Relaxed point defects in Cd3I5 (P3m1)

Each is one defect in a periodic cell, named by the atoms that it adds and removes. Nearby atoms may have rearranged, and its site needn't be the most stable one. Unless it was free, the lattice is the bulk crystal's, which may come from another functional.

One Cd vacancy (Cd41I70), relaxed in r2SCAN+rVV10:
111
Lattice="-10.6191 -3.6786 0 8.4953 -7.3572 0 0 0 37.0102" pbc="T T T"
Cd 4.134 -7.064 1.12
Cd -1.896 -3.917 1.135
I -1.325 -0.814 1.323
Cd -6.215 -3.582 1.399
Cd 2.304 -3.572 1.442
Cd 0.148 -7.27 1.467
Cd -4.113 -7.204 1.48
I -1.991 -8.447 2.933
I 2.372 -8.461 3.021
I -8.245 -4.842 2.953
I -4.009 -4.659 3.029
I 4.423 -4.932 3.06
I 0.111 -4.743 3.054
I -2.002 -10.966 6.418
I -4.118 -7.274 6.44
I 0.13 -7.28 6.437
I -6.238 -3.602 6.449
I 2.253 -3.609 6.447
I 4.387 -7.296 6.455
I -1.997 -3.587 6.457
Cd 0.123 -9.74 8.142
Cd -6.243 -6.064 8.16
Cd -1.997 -6.058 8.158
Cd 2.243 -6.058 8.163
Cd 6.504 -6.063 8.152
Cd -4.127 -2.38 8.186
Cd 0.126 -2.369 8.161
I -1.999 -8.518 9.87
I 2.236 -8.51 9.885
I -8.374 -4.831 9.875
I -4.125 -4.841 9.888
I 0.116 -4.833 9.882
I 4.371 -4.839 9.879
I -1.997 -1.151 9.892
I 0.06 -9.776 13.336
I -6.312 -6.098 13.336
I -2.063 -6.099 13.336
I 2.184 -6.097 13.337
I 6.432 -6.096 13.337
I -4.187 -2.419 13.336
I 0.061 -2.419 13.337
Cd -2.069 -11.006 15.054
Cd -4.193 -7.327 15.053
Cd 0.055 -7.327 15.053
Cd 4.302 -7.327 15.053
Cd -6.317 -3.649 15.052
Cd -2.069 -3.649 15.052
Cd 2.178 -3.649 15.054
I -2.075 -8.557 16.775
I 2.172 -8.557 16.774
I -8.447 -4.878 16.775
I -4.199 -4.878 16.774
I 0.048 -4.878 16.775
I 4.296 -4.878 16.775
I -2.076 -1.2 16.774
I -0.021 -9.824 20.231
I -6.393 -6.146 20.23
I -2.145 -6.146 20.231
I 2.102 -6.146 20.23
I 6.35 -6.146 20.23
I -4.27 -2.467 20.23
I -0.022 -2.467 20.23
Cd -4.276 -7.375 21.947
Cd -0.027 -7.376 21.948
Cd 4.22 -7.376 21.947
Cd -6.399 -3.697 21.948
Cd -2.152 -3.697 21.947
Cd 2.096 -3.697 21.947
Cd -0.028 -0.019 21.947
I -2.158 -8.605 23.669
I 2.091 -8.605 23.669
I -8.529 -4.927 23.668
I -4.281 -4.926 23.668
I -0.033 -4.926 23.669
I 4.215 -4.927 23.668
I -2.157 -1.248 23.668
I -0.091 -9.868 27.117
I -6.46 -6.188 27.12
I -2.213 -6.182 27.116
I 2.033 -6.184 27.127
I 6.28 -6.192 27.124
I -4.337 -2.504 27.133
I -0.096 -2.502 27.126
Cd -2.217 -8.65 28.828
Cd 2.027 -8.642 28.84
Cd -8.599 -4.958 28.836
Cd -4.341 -4.968 28.835
Cd -0.094 -4.961 28.838
Cd 4.154 -4.954 28.841
Cd -2.21 -1.275 28.858
I -4.328 -7.425 30.555
I -0.11 -7.42 30.551
I 4.145 -7.409 30.562
I -6.477 -3.746 30.554
I -2.221 -3.74 30.561
I 2.027 -3.723 30.558
I -0.092 -0.053 30.588
I 1.917 -8.678 33.88
I -4.443 -5.026 33.898
I -0.001 -5.022 33.927
I 4.161 -4.871 33.933
I -2.373 -1.405 34.027
I -2.285 -8.714 34.539
I -8.704 -4.927 34.465
Cd 3.935 -7.349 35.509
Cd -2.258 -4.044 35.531
Cd -0.419 -0.243 35.745
Cd 0.12 -7.316 35.822
Cd 2.051 -3.974 35.833
Cd -6.268 -3.576 35.76
Cd -4.63 -7.25 35.879
